Relaxed surfaces of Ti3ON (Imm2)

Miller indices refer to the conventional cell with roughly a = 3.0 Å, b = 4.2 Å, c = 9.0 Å. A slab's termination, or an adsorbate's site, needn't be the most stable one. Unless it was free, the lattice is the bulk crystal's, which may come from another functional.

A (103) slab (6 N, 6 O and 18 Ti atoms), relaxed in r2SCAN with the first 10 atoms held:
30
Lattice="4.2005 0 0 -2.1002 6.3248 0 0 0 25.3501" pbc="T T F"
Ti 0 2.214 11.638
N 2.1 2.198 11.623
Ti 2.1 4.248 11.566
Ti 2.1 0.143 11.676
O 0 4.338 11.654
Ti 0 0.138 13.746
N 2.1 0.123 13.731
Ti 2.1 2.173 13.674
O 0 2.263 13.762
Ti 0 4.393 13.784
O 2.1 2.192 7.276
N 2.1 6.318 7.283
Ti 0 2.042 7.52
Ti 2.1 0.132 7.567
Ti 2.1 4.272 7.573
Ti 0 0.085 9.451
Ti 2.1 2.206 9.547
Ti 0 4.22 9.531
O 2.1 0.051 9.597
N 2.1 4.326 9.553
O 0 0.137 15.826
Ti 2.1 0.127 15.794
N 0 4.369 15.829
Ti 0 2.286 15.879
Ti 2.1 4.36 15.892
Ti 0 0.282 17.826
Ti 0 4.25 17.827
Ti 2.1 2.302 17.877
N 0 2.261 18.134
O 2.1 4.461 18.051

A (010) slab (6 N, 6 O and 18 Ti atoms), relaxed in r2SCAN:
30
Lattice="2.958 0 0 0 9.0147 0 0 0 25.2011" pbc="T T F"
O 0 6.012 7.15
N 0 3.005 7.197
Ti 1.479 4.445 7.401
Ti 1.479 1.669 7.465
Ti 1.479 7.4 7.527
Ti 0 3.053 9.435
Ti 0 6.032 9.441
O 1.479 1.494 9.479
N 1.479 7.502 9.499
Ti 0 8.96 9.502
Ti 1.479 1.63 11.54
Ti 1.479 7.485 11.541
N 0 3.04 11.556
Ti 1.479 4.449 11.62
O 0 5.967 11.565
O 1.479 1.46 13.636
N 1.479 7.548 13.645
Ti 0 8.956 13.581
Ti 0 2.978 13.66
Ti 0 6.137 13.661
N 0 2.995 15.702
Ti 1.479 4.453 15.699
O 0 6.001 15.723
Ti 1.479 1.525 15.76
Ti 1.479 7.561 15.766
Ti 0 2.892 17.674
Ti 0 6.176 17.736
Ti 0 8.953 17.8
N 1.479 7.512 18.004
O 1.479 1.505 18.051

A (105) slab (7 N, 7 O and 21 Ti atoms), relaxed in r2SCAN with the first 13 atoms held:
35
Lattice="4.2005 0 0 -2.1002 8.6603 0 0 0 24.9366" pbc="T T F"
N 2.1 5.646 10.878
Ti 0 5.658 10.896
Ti 2.1 7.649 11.321
O 0 7.714 11.429
Ti 2.1 1.115 11.969
Ti 0 3.132 12.436
N 2.1 3.121 12.417
Ti 2.1 5.123 12.861
O 0 5.189 12.968
Ti 0 7.25 13.508
Ti 0 0.606 13.975
N 2.1 0.595 13.957
Ti 2.1 2.597 14.4
Ti 0 0.227 7.44
N 0 2.136 7.693
Ti 2.1 2.168 8.036
O 2.1 4.206 8.198
Ti 0 4.029 8.43
Ti 2.1 6.076 8.96
Ti 0 8.135 9.342
N 2.1 8.134 9.278
Ti 0 1.559 9.823
O 2.1 1.535 9.956
Ti 2.1 3.634 10.408
O 0 2.641 14.43
Ti 0 4.716 15.03
N 0 6.745 15.558
Ti 2.1 6.742 15.627
Ti 2.1 0.105 15.867
O 0 0.164 16.134
Ti 0 2.206 16.381
Ti 2.1 4.107 16.934
N 0 4.009 17.167
Ti 0 5.918 17.398
O 2.1 6.045 17.622

A (011) slab (4 N, 4 O and 12 Ti atoms), relaxed in r2SCAN with the first 8 atoms held:
20
Lattice="2.958 0 0 1.479 4.9727 0 0 0 28.6169" pbc="T T F"
O 1.479 4.883 11.801
Ti 2.958 3.492 12.449
N 1.479 2.199 13.052
Ti 2.958 0.911 13.652
Ti 1.479 3.066 14.965
O 2.958 1.684 15.609
Ti 1.479 0.294 16.257
N 1.479 3.973 16.859
Ti 2.958 4.521 7.591
O 1.479 3.129 7.847
Ti 2.958 1.839 8.587
N 1.479 0.518 9.283
Ti 1.479 4.145 9.843
Ti 1.479 1.309 11.149
Ti 2.958 2.677 17.461
Ti 1.479 4.824 18.769
O 2.958 3.401 19.374
Ti 1.479 1.983 20.115
N 2.958 0.78 20.793
Ti 2.958 4.423 21.082
